Relaxed structures: P63/mmc Hf(0001) on F-43m ZnS(110)

12 cells of Hf(0001) on 5 of ZnS(110), with [1-210] along [1-11]; the film is strained by −0.6% and −2.6% in the plane and +0.6% along its normal. The learned potential PET-MAD placed the film on the substrate, for up to three pairs of terminations. DFT then relaxed up to 6 Å on each side of the interface, with the rest of the substrate held and the rest of the film rigid, and the same atoms of each slab alone.

The interface (Hf60S50Zn50), relaxed in r2SCAN+rVV10:
160
Lattice="-7.595 5.3705 0 -3.7975 -10.7409 0 0 0 43.2" pbc="T T F"
S -7.597 -6.62 6.827
S -3.799 -6.62 6.827
S -7.597 -1.25 6.827
S -3.799 -1.25 6.827
S -7.597 4.121 6.827
Zn -5.699 -7.673 7.392
Zn -9.497 -2.303 7.392
Zn -5.699 -2.303 7.392
Zn -1.902 -2.303 7.392
Zn -5.699 3.068 7.392
Zn -7.593 -5.374 8.767
Zn -3.796 -5.375 8.767
Zn -7.593 -0.004 8.767
Zn -3.796 -0.004 8.767
Zn -7.593 5.366 8.767
S -5.695 -9.398 8.869
S -9.493 -4.027 8.869
S -5.695 -4.027 8.869
S -1.898 -4.027 8.869
S -5.695 1.343 8.869
S -7.594 -6.694 10.726
S -3.796 -6.694 10.726
S -7.594 -1.324 10.726
S -3.796 -1.323 10.726
S -7.594 4.047 10.726
Zn -5.695 -8.045 10.775
Zn -9.493 -2.675 10.775
Zn -5.695 -2.675 10.775
Zn -1.898 -2.675 10.775
Zn -5.695 2.696 10.775
Zn -7.595 -5.37 12.646
Zn -3.797 -5.37 12.646
S -9.494 -4.028 12.646
S -5.696 -4.028 12.646
S -1.899 -4.028 12.646
Zn -7.595 0 12.646
Zn -3.797 0 12.646
Zn 0 0 12.646
S -5.696 1.343 12.646
S -1.899 1.343 12.646
Zn -5.696 -8.056 14.544
S -7.595 -6.713 14.544
S -3.797 -6.713 14.544
Zn -9.494 -2.685 14.544
Zn -5.696 -2.685 14.544
Zn -1.899 -2.685 14.544
S -7.595 -1.343 14.544
S -3.797 -1.343 14.544
Zn -5.696 2.685 14.544
S -7.595 4.028 14.544
Zn -7.595 -5.37 16.443
Zn -3.797 -5.37 16.443
S -9.494 -4.028 16.443
S -5.696 -4.028 16.443
S -1.899 -4.028 16.443
Zn -7.595 0 16.443
Zn -3.797 0 16.443
Zn 0 0 16.443
S -5.696 1.343 16.443
S -1.899 1.343 16.443
Zn -5.696 -8.056 18.342
S -7.595 -6.713 18.342
S -3.797 -6.713 18.342
Zn -9.494 -2.685 18.342
Zn -5.696 -2.685 18.342
Zn -1.899 -2.685 18.342
S -7.595 -1.343 18.342
S -3.797 -1.343 18.342
Zn -5.696 2.685 18.342
S -7.595 4.028 18.342
Zn -3.829 -10.659 20.143
Zn -7.596 -5.293 20.157
S -5.64 -4.077 20.213
Zn -7.575 0.018 20.241
Zn -3.838 0.028 20.228
S -1.94 1.354 20.212
Zn -3.767 -5.452 20.291
S -1.904 -4.068 20.262
S -9.511 -4.008 20.261
S -5.713 1.412 20.366
S -7.507 -6.657 21.994
Zn -5.633 -2.709 22.047
S -7.607 -1.488 22.007
S -7.726 4.143 21.998
Zn -5.709 -8.131 22.133
S -3.738 -1.38 22.052
S -3.787 -6.798 22.212
Zn -1.843 -2.793 22.194
Zn -5.74 2.974 22.168
Zn -9.501 -2.834 22.31
Zn -7.162 -5.829 24.094
Zn -4.263 -0.558 24.145
Zn -0.748 -0.503 24.086
Zn -7.204 -0.89 24.158
S -2.156 1.52 24.243
Zn -4.382 -6.111 24.329
S -9.468 -4.15 24.285
S -1.342 -3.726 24.328
S -5.43 -3.275 24.353
S -5.832 3.03 24.531
Hf -3.155 -3.327 26.059
Hf -3.704 -9.543 26.184
Hf -8.42 -2.829 26.245
Hf -6.089 -7.708 26.311
Hf -8.774 -6.02 26.278
Hf -5.223 1.435 26.289
Hf -7.812 3.278 26.255
Hf -5.839 -4.79 26.369
Hf -5.581 -1.514 26.359
Hf -2.656 -0.236 26.374
Hf -8.136 0.203 26.379
Hf -3.334 -6.471 26.712
Hf -5.439 -9.463 28.747
Hf -8.011 -7.718 28.702
Hf -7.705 -4.559 28.745
Hf -4.81 -3.248 28.746
Hf -1.999 -1.941 28.739
Hf -6.806 4.812 28.708
Hf -2.284 -4.911 28.845
Hf -10.19 -2.9 28.814
Hf -7.435 -1.468 28.806
Hf -4.527 -0.086 28.822
Hf -7.007 1.683 28.781
Hf -5.221 -6.366 28.919
Hf -3.675 -9.626 31.343
Hf -6.206 -7.836 31.343
Hf -3.358 -6.493 31.343
Hf -8.738 -6.046 31.343
Hf -5.89 -4.703 31.343
Hf -3.042 -3.361 31.343
Hf -8.422 -2.913 31.343
Hf -5.573 -1.57 31.343
Hf -2.725 -0.228 31.343
Hf -8.105 0.22 31.343
Hf -5.257 1.562 31.343
Hf -7.789 3.352 31.343
Hf -5.494 -9.517 33.913
Hf -8.026 -7.726 33.913
Hf -5.178 -6.384 33.913
Hf -10.558 -5.936 33.913
Hf -2.33 -5.041 33.913
Hf -7.71 -4.594 33.913
Hf -4.862 -3.251 33.913
Hf -10.241 -2.804 33.913
Hf -2.013 -1.908 33.913
Hf -7.393 -1.461 33.913
Hf -4.545 -0.118 33.913
Hf -7.077 1.672 33.913
Hf -3.685 -9.645 36.355
Hf -6.216 -7.854 36.355
Hf -3.368 -6.512 36.355
Hf -8.748 -6.064 36.355
Hf -5.9 -4.722 36.355
Hf -3.052 -3.379 36.355
Hf -8.431 -2.932 36.355
Hf -5.583 -1.589 36.355
Hf -2.735 -0.246 36.355
Hf -8.115 0.201 36.355
Hf -5.267 1.544 36.355
Hf -7.799 3.334 36.355

The strained slab of P63/mmc Hf(0001) alone (Hf60), relaxed in r2SCAN+rVV10:
60
Lattice="-7.595 5.3705 0 -3.7975 -10.7409 0 0 0 23.04" pbc="T T F"
Hf -3.707 -9.653 6.55
Hf -3.391 -6.521 6.55
Hf -3.074 -3.388 6.55
Hf -5.289 1.535 6.55
Hf -6.239 -7.863 6.55
Hf -8.77 -6.073 6.551
Hf -5.922 -4.73 6.55
Hf -8.454 -2.941 6.55
Hf -5.606 -1.597 6.55
Hf -2.758 -0.255 6.55
Hf -8.138 0.193 6.55
Hf -7.821 3.326 6.551
Hf -5.51 -9.525 8.933
Hf -8.042 -7.735 8.932
Hf -5.194 -6.392 8.933
Hf -10.573 -5.944 8.933
Hf -2.346 -5.05 8.933
Hf -7.725 -4.602 8.933
Hf -4.877 -3.259 8.932
Hf -10.257 -2.812 8.932
Hf -2.029 -1.917 8.933
Hf -7.409 -1.469 8.932
Hf -4.561 -0.126 8.933
Hf -7.092 1.663 8.933
Hf -3.679 -9.631 11.52
Hf -6.211 -7.841 11.52
Hf -3.362 -6.499 11.52
Hf -8.742 -6.051 11.52
Hf -5.894 -4.708 11.52
Hf -3.046 -3.366 11.52
Hf -8.426 -2.918 11.52
Hf -5.578 -1.576 11.52
Hf -2.729 -0.233 11.52
Hf -8.109 0.215 11.52
Hf -5.261 1.557 11.52
Hf -7.793 3.347 11.52
Hf -5.499 -9.522 14.09
Hf -8.03 -7.732 14.09
Hf -5.182 -6.389 14.09
Hf -10.562 -5.942 14.09
Hf -2.334 -5.046 14.09
Hf -7.714 -4.599 14.09
Hf -4.866 -3.256 14.09
Hf -10.245 -2.809 14.09
Hf -2.018 -1.914 14.09
Hf -7.397 -1.466 14.09
Hf -4.549 -0.124 14.09
Hf -7.081 1.667 14.09
Hf -3.689 -9.65 16.533
Hf -6.22 -7.86 16.533
Hf -3.372 -6.517 16.533
Hf -8.752 -6.069 16.533
Hf -5.904 -4.727 16.533
Hf -3.056 -3.384 16.533
Hf -8.436 -2.937 16.533
Hf -5.588 -1.594 16.533
Hf -2.739 -0.251 16.533
Hf -8.119 0.196 16.533
Hf -5.271 1.539 16.533
Hf -7.803 3.329 16.533
